Relaxed structures: Pm-3m TmTl(110) on Fd-3m Gd2Ti2O7(110)

4 cells of TmTl(110) on 1 of Gd2Ti2O7(110), with [001] along [1-10]; the film is strained by −3.4% and −3.4% in the plane and +3.5% along its normal. The learned potential PET-MAD placed the film on the substrate, for up to three pairs of terminations. DFT then relaxed up to 6 Å on each side of the interface, with the rest of the substrate held and the rest of the film rigid, and the same atoms of each slab alone.

The interface (24 Gd, 84 O, 24 Ti, 20 Tl and 20 Tm atoms), relaxed in r2SCAN+rVV10:
172
Lattice="7.1646 0 0 0 10.1322 0 0 0 50.4" pbc="T T F"
O 2.019 7.668 7.586
O 5.14 7.67 7.585
Ti 3.579 8.652 7.936
Gd 7.162 9.117 7.911
O 2.165 0.037 8.117
O 5.001 0.038 8.117
O 0.003 0.844 9.249
O 3.583 1.971 9.525
O -0.001 4.925 9.463
O 3.581 5.237 9.531
Ti 1.88 1.105 9.616
Ti 5.284 1.106 9.615
Gd 1.806 6.44 9.559
Gd 5.359 6.439 9.559
O 7.163 7.857 9.592
O 3.582 8.11 9.649
O 1.452 2.629 10.839
O 5.713 2.629 10.837
Gd 3.585 3.728 11.034
Ti 0 3.934 11.016
O 2.018 10.125 11.049
O 5.145 10.126 11.048
Gd 0.002 8.747 11.537
Ti 3.584 8.808 11.506
O 5.716 5.109 11.65
O 1.447 5.11 11.653
O 2.129 7.631 11.694
O 5.037 7.632 11.696
O 3.581 2.607 13.037
Gd 1.729 1.419 13.109
Gd 5.431 1.415 13.113
O 7.163 3.006 13.099
Ti 1.809 6.254 13.125
Ti 5.376 6.258 13.126
O 0 7.163 13.139
O 3.583 9.737 13.1
O 7.163 0.065 13.157
O 3.585 5.589 13.162
O 1.461 5.066 14.558
O 5.704 5.066 14.558
O 2.122 7.599 14.558
O 5.043 7.599 14.558
Ti 0 3.8 14.889
Gd 3.582 3.8 14.889
Gd 0 8.866 14.889
Ti 3.582 8.866 14.889
O 2.122 0 15.22
O 5.043 0 15.22
O 1.461 2.533 15.22
O 5.704 2.533 15.22
O 0 0.468 16.68
Ti 1.791 1.266 16.68
Ti 5.373 1.266 16.68
O 3.582 2.066 16.68
O 0 4.598 16.68
O 3.582 5.066 16.68
Gd 1.791 6.333 16.68
Gd 5.373 6.333 16.68
O 0 7.599 16.68
O 3.582 8.067 16.68
O 2.122 0 18.141
O 5.043 0 18.141
O 1.461 2.533 18.141
O 5.704 2.533 18.141
Ti 0 3.8 18.471
Gd 3.582 3.8 18.471
Gd 0 8.866 18.471
Ti 3.582 8.866 18.471
O 1.461 5.066 18.802
O 5.704 5.066 18.802
O 2.122 7.599 18.802
O 5.043 7.599 18.802
O 0 0 20.262
Gd 1.791 1.266 20.262
Gd 5.373 1.266 20.262
O 3.582 2.533 20.262
O 0 3.001 20.262
O 3.582 5.534 20.262
Ti 1.791 6.333 20.262
Ti 5.373 6.333 20.262
O 0 7.132 20.262
O 3.582 9.665 20.262
O 1.461 5.066 21.723
O 5.704 5.066 21.723
O 2.122 7.599 21.723
O 5.043 7.599 21.723
Ti 0 3.8 22.054
Gd 3.582 3.8 22.054
Gd 0 8.866 22.054
Ti 3.582 8.866 22.054
O 2.122 0 22.384
O 5.043 0 22.384
O 1.461 2.533 22.384
O 5.704 2.533 22.384
O 0 0.561 23.78
Ti 1.784 1.223 23.804
Ti 5.382 1.223 23.804
O 3.583 2.076 23.84
O 0.001 4.604 23.831
O 3.582 5.116 23.802
Gd 1.813 6.411 23.772
Gd 5.348 6.416 23.775
O 0 7.673 23.93
O 3.582 8.069 23.856
O 1.467 2.519 25.315
O 5.699 2.519 25.315
O 2.087 10.112 25.288
O 5.078 10.112 25.288
Gd 3.583 3.754 25.525
Ti 0.001 3.697 25.553
Ti 3.583 9.034 25.843
O 1.502 5.066 25.863
O 5.663 5.066 25.862
Gd 0.002 8.768 25.926
O 2.157 7.656 26.169
O 5.009 7.655 26.165
Ti 5.424 6.197 27.25
Ti 1.742 6.197 27.252
Gd 1.79 1.322 27.351
Gd 5.376 1.322 27.35
O 3.583 2.681 27.398
O 0.001 3.23 27.411
O 3.583 5.543 27.373
O 0 6.944 27.4
O 3.583 9.96 27.426
O 0.001 0.116 27.495
Gd 3.585 4.034 29.092
O 1.56 5.377 29.083
O 5.607 5.379 29.081
Ti 0.002 3.708 29.294
O 1.619 2.546 29.43
O 5.549 2.546 29.43
Tm 1.738 6.499 30.9
Tm 5.435 6.509 30.893
Tl 3.581 9.136 31.119
Tm 1.768 1.675 31.331
Tm 5.404 1.666 31.328
Tl 0.009 9.103 31.392
Tl 7.16 4.198 32.107
Tl 3.59 4.201 32.161
Tl 0.034 6.897 34.052
Tl 3.549 6.894 34.067
Tl 3.614 1.741 34.268
Tl 7.138 1.738 34.338
Tm 5.357 9.332 34.262
Tm 1.808 9.396 34.263
Tm 1.777 4.338 34.599
Tm 5.39 4.4 34.601
Tm 1.792 1.821 37.117
Tm 5.374 1.821 37.117
Tl 0.001 4.354 37.117
Tl 3.583 4.354 37.117
Tm 1.792 6.888 37.117
Tm 5.374 6.888 37.117
Tl 0.001 9.421 37.117
Tl 3.583 9.421 37.117
Tl 3.58 1.832 39.925
Tl 7.163 1.832 39.925
Tm 1.787 4.364 39.874
Tm 5.37 4.364 39.874
Tl 3.58 6.898 39.925
Tl 7.163 6.898 39.925
Tm 1.787 9.43 39.874
Tm 5.37 9.43 39.874
Tm 1.784 1.836 42.717
Tm 5.367 1.836 42.717
Tm 1.784 6.902 42.717
Tm 5.367 6.902 42.717
Tl 3.575 4.368 42.789
Tl 7.157 4.368 42.789
Tl 3.575 9.434 42.789
Tl 7.157 9.434 42.789

The strained slab of Pm-3m TmTl(110) alone (20 Tl and 20 Tm atoms), relaxed in r2SCAN+rVV10:
40
Lattice="7.1646 0 0 0 10.1322 0 0 0 25.6" pbc="T T F"
Tl 6.947 4.159 7.129
Tl 3.364 9.226 7.127
Tl 3.467 4.165 7.161
Tl 7.05 9.231 7.157
Tm 5.196 1.595 7.334
Tm 1.618 1.671 7.345
Tm 1.614 6.661 7.337
Tm 5.201 6.737 7.344
Tl 3.535 1.739 10.135
Tl 7.138 1.737 10.14
Tm 1.766 4.276 10.107
Tm 5.354 4.26 10.087
Tl 3.556 6.804 10.142
Tl 7.117 6.806 10.136
Tm 1.772 9.326 10.088
Tm 5.349 9.343 10.104
Tm 1.801 1.82 12.897
Tm 5.383 1.82 12.897
Tl 0.01 4.353 12.897
Tl 3.592 4.353 12.897
Tm 1.801 6.886 12.897
Tm 5.383 6.886 12.897
Tl 0.01 9.419 12.897
Tl 3.592 9.419 12.897
Tl 0.007 1.83 15.705
Tl 3.589 1.83 15.705
Tm 1.796 4.362 15.655
Tm 5.378 4.362 15.655
Tl 0.007 6.896 15.705
Tl 3.589 6.896 15.705
Tm 1.796 9.429 15.655
Tm 5.378 9.429 15.655
Tm 1.793 1.834 18.497
Tm 5.375 1.834 18.497
Tm 1.793 6.901 18.497
Tm 5.375 6.901 18.497
Tl 0.002 4.366 18.57
Tl 3.584 4.366 18.57
Tl 0.002 9.432 18.57
Tl 3.584 9.432 18.57
